Relaxed structures from a DFT study of a free-standing (111) film of 8 cation layers cut from polar orthorhombic (Pca21) HfO2; polar axis c, bare

They can include metastable forms, forms that only their symmetry keeps from distorting, and reference structures, such as a clean host or a free molecule. Many lattices were held, and may come from another functional. Learned potentials proposed many of the starting structures, and made any amorphous part.

A film (32 Hf and 64 O atoms), relaxed in r2SCAN+rVV10:
96
Lattice="7.1084 0 0 3.5377 6.319 0 0 0 36.8" pbc="T T F"
O 1.015 0.048 7.006
O 8.637 5.744 7.103
O 3.529 2.487 7.205
O 6.874 2.565 7.639
Hf 3.426 4.969 7.898
Hf 5.106 1.398 8.006
Hf 1.775 1.644 7.959
Hf 7.194 4.595 8.216
O 3.33 0.298 8.683
O 8.97 3.71 8.761
O 5.156 4.398 8.789
O 6.428 0.128 9.163
O 4.65 2.045 9.896
O 1.538 1.469 9.981
O 7.187 4.595 10.281
Hf 3.447 0.499 10.828
Hf 5.322 3.715 10.904
O 3.359 4.482 10.933
Hf 8.781 3.361 11.008
Hf 7.118 0.286 11.119
O 6.892 2.317 11.588
O 5.404 5.757 11.654
O 5.144 0.123 11.784
O 2.882 2.051 12.069
O 5.09 3.481 12.939
O 8.193 4.047 12.863
O 7.177 0.271 13.254
Hf 6.977 2.496 13.769
O 3.352 0.147 13.892
Hf 8.871 5.708 13.88
Hf 5.193 5.368 13.978
Hf 3.544 2.272 14.061
O 5.393 1.44 14.609
O 3.319 4.3 14.555
O 1.57 2.108 14.724
O 6.417 4.041 15.03
O 4.62 6.032 15.833
O 8.63 5.477 15.904
O 3.599 2.256 16.204
Hf 3.402 4.482 16.733
Hf 1.76 1.381 16.837
O 6.889 2.134 16.848
Hf 5.19 1.044 16.938
Hf 7.077 4.26 17.015
O 6.852 6.288 17.512
O 8.926 3.429 17.565
O 5.106 4.09 17.683
O 9.95 6.03 17.993
O 4.617 1.701 18.791
O 1.518 1.149 18.861
O 7.133 4.243 19.161
Hf 3.399 0.148 19.685
Hf 5.296 3.369 19.795
O 3.315 4.121 19.807
Hf 8.721 3.033 19.901
Hf 3.5 6.251 19.978
O 6.847 1.957 20.477
O 5.352 5.418 20.523
O 8.637 6.076 20.642
O 2.843 1.699 20.945
O 5.056 3.141 21.821
O 8.146 3.691 21.752
O 3.558 6.23 22.122
Hf 6.928 2.144 22.661
Hf 8.829 5.36 22.758
O 6.847 6.11 22.772
Hf 3.503 1.92 22.92
Hf 5.149 5.019 22.853
O 3.266 3.942 23.418
O 5.34 1.085 23.469
O 1.532 1.736 23.589
O 6.375 3.699 23.917
O 4.555 5.659 24.707
O 8.61 5.119 24.792
O 3.563 1.933 25.07
Hf 3.349 4.115 25.592
Hf 1.72 1.014 25.677
O 6.835 1.788 25.701
Hf 5.126 0.705 25.837
Hf 7.05 3.937 25.911
O 6.79 5.955 26.353
O 1.772 3.061 26.45
O 5.065 3.719 26.574
O 9.909 5.673 26.872
O 1.42 0.782 27.672
O 4.56 1.354 27.671
O 7.098 3.951 28.045
Hf 5.239 3.118 28.584
Hf 1.533 2.54 28.687
O 3.225 3.749 28.687
Hf 6.872 6.172 28.698
Hf 3.318 5.914 28.821
O 6.747 1.764 29.333
O 5.182 5.085 29.378
O 8.602 5.695 29.552
O 2.706 1.377 29.794

A film (32 Hf and 64 O atoms), relaxed in r2SCAN+rVV10:
96
Lattice="7.1084 0 0 3.5377 6.319 0 0 0 36.9" pbc="T T F"
O 8.734 5.204 6.997
O 4.675 6.248 7.198
O 3.501 2.573 7.298
O 7.035 2.527 7.687
Hf 3.352 4.937 7.95
Hf 1.821 1.59 8.041
Hf 5.127 1.869 8.306
Hf 7.309 4.559 8.275
O 3.523 0.328 8.702
O 5.227 4.034 8.75
O 9.008 3.662 9.011
O 6.321 0.185 9.186
O 1.562 1.366 10.056
O 4.549 2.108 10.181
O 7.171 4.639 10.381
Hf 3.451 0.455 10.897
O 3.379 4.513 11.013
Hf 8.798 3.324 11.117
Hf 5.357 3.773 11.07
Hf 7.086 0.278 11.183
O 6.903 2.328 11.646
O 5.398 5.769 11.786
O 5.137 0.136 11.898
O 2.83 2.024 12.198
O 8.176 4.057 12.96
O 5.093 3.469 13.054
O 7.173 0.282 13.339
Hf 6.982 2.49 13.867
O 3.348 0.145 14.028
Hf 8.87 5.711 13.983
Hf 5.185 5.377 14.096
Hf 3.536 2.261 14.167
O 3.315 4.3 14.65
O 5.396 1.44 14.716
O 1.561 2.116 14.842
O 6.407 4.033 15.135
O 4.604 6.037 15.937
O 8.628 5.471 16.008
O 3.595 2.256 16.308
Hf 3.394 4.478 16.837
Hf 1.756 1.382 16.948
Hf 5.185 1.04 17.042
O 6.882 2.133 16.966
Hf 7.07 4.257 17.118
O 6.845 6.286 17.614
O 8.921 3.426 17.672
O 5.098 4.094 17.788
O 9.941 6.025 18.099
O 4.608 1.7 18.893
O 1.512 1.145 18.969
O 7.127 4.241 19.264
Hf 3.393 0.145 19.79
Hf 5.29 3.367 19.899
O 3.309 4.118 19.915
Hf 8.715 3.031 20.008
Hf 10.602 6.247 20.083
O 6.841 1.955 20.581
O 5.347 5.415 20.628
O 8.63 6.074 20.748
O 2.836 1.695 21.05
O 5.05 3.137 21.925
O 8.139 3.688 21.858
O 3.552 6.226 22.226
Hf 6.921 2.14 22.766
Hf 8.823 5.356 22.864
O 6.841 6.106 22.879
Hf 3.497 1.915 23.024
Hf 5.143 5.015 22.959
O 3.26 3.938 23.525
O 5.334 1.081 23.574
O 1.526 1.732 23.694
O 6.368 3.695 24.023
O 4.549 5.655 24.813
O 8.604 5.115 24.898
O 3.556 1.927 25.175
Hf 3.342 4.111 25.698
Hf 1.713 1.01 25.783
O 6.83 1.782 25.807
Hf 5.12 0.701 25.944
Hf 7.044 3.932 26.018
O 6.784 5.95 26.46
O 1.766 3.056 26.556
O 5.059 3.713 26.679
O 9.903 5.668 26.978
O 1.415 0.777 27.779
O 4.553 1.348 27.778
O 7.091 3.945 28.152
Hf 5.232 3.112 28.69
Hf 1.526 2.535 28.794
O 3.219 3.743 28.792
Hf 6.865 6.167 28.806
Hf 3.31 5.908 28.927
O 6.739 1.758 29.439
O 5.175 5.08 29.484
O 8.595 5.688 29.658
O 2.698 1.371 29.903

A film (32 Hf and 64 O atoms), relaxed in r2SCAN+rVV10:
96
Lattice="7.1084 0 0 3.5377 6.319 0 0 0 36.9" pbc="T T F"
O 4.524 6.097 6.985
O 3.825 2.757 7.224
O 8.636 5.662 7.334
O 6.763 2.541 7.697
Hf 3.445 4.662 7.912
Hf 4.982 1.38 8.08
Hf 1.245 1.293 8.243
Hf 7.172 4.55 8.328
O 3.221 0.318 8.732
O 8.905 3.508 8.835
O 5.153 4.436 9.006
O 6.726 0.27 9.134
O 4.656 1.993 9.989
O 1.551 1.406 10.255
O 7.221 4.61 10.387
Hf 3.428 0.483 10.93
Hf 5.32 3.696 11.02
O 3.329 4.484 10.98
Hf 8.779 3.332 11.125
Hf 7.115 0.25 11.25
O 6.863 2.318 11.696
O 5.407 5.709 11.803
O 5.144 0.107 11.877
O 2.935 2.061 12.189
O 8.197 4.034 12.977
O 5.079 3.477 13.07
O 7.175 0.267 13.368
Hf 6.971 2.494 13.884
O 3.353 0.142 14.013
Hf 8.863 5.702 13.999
Hf 5.193 5.359 14.099
Hf 3.547 2.27 14.184
O 5.395 1.432 14.729
O 3.313 4.299 14.677
O 1.566 2.102 14.838
O 6.421 4.036 15.148
O 8.627 5.473 16.022
O 4.617 6.028 15.953
O 3.598 2.253 16.326
Hf 3.399 4.479 16.853
Hf 1.757 1.378 16.955
O 6.886 2.131 16.97
Hf 5.188 1.04 17.059
Hf 7.075 4.257 17.135
O 6.85 6.284 17.631
O 8.923 3.426 17.684
O 5.103 4.087 17.803
O 9.945 6.026 18.113
O 4.613 1.698 18.91
O 1.515 1.144 18.979
O 7.131 4.24 19.28
Hf 3.396 0.144 19.804
Hf 5.294 3.366 19.914
O 3.312 4.117 19.927
Hf 8.719 3.028 20.02
Hf 3.498 6.247 20.097
O 6.845 1.953 20.595
O 5.35 5.414 20.642
O 8.634 6.073 20.762
O 2.839 1.694 21.063
O 5.053 3.135 21.939
O 8.143 3.687 21.87
O 3.556 6.225 22.24
Hf 6.926 2.139 22.78
Hf 8.827 5.355 22.876
O 6.845 6.105 22.892
Hf 3.501 1.914 23.038
Hf 5.147 5.013 22.972
O 3.264 3.937 23.538
O 5.339 1.079 23.588
O 1.53 1.731 23.707
O 6.372 3.693 24.036
O 4.552 5.654 24.826
O 8.608 5.113 24.911
O 3.561 1.926 25.188
Hf 3.346 4.109 25.711
Hf 1.717 1.008 25.796
O 6.833 1.782 25.821
Hf 5.124 0.699 25.957
Hf 7.049 3.931 26.032
O 6.788 5.948 26.473
O 1.77 3.054 26.57
O 5.063 3.712 26.693
O 9.907 5.667 26.991
O 1.419 0.775 27.792
O 4.558 1.347 27.79
O 7.096 3.944 28.165
Hf 5.236 3.111 28.703
Hf 1.531 2.533 28.807
O 3.223 3.742 28.806
Hf 6.87 6.166 28.819
Hf 3.316 5.907 28.94
O 6.744 1.757 29.452
O 5.18 5.078 29.497
O 8.6 5.687 29.671
O 2.703 1.37 29.915
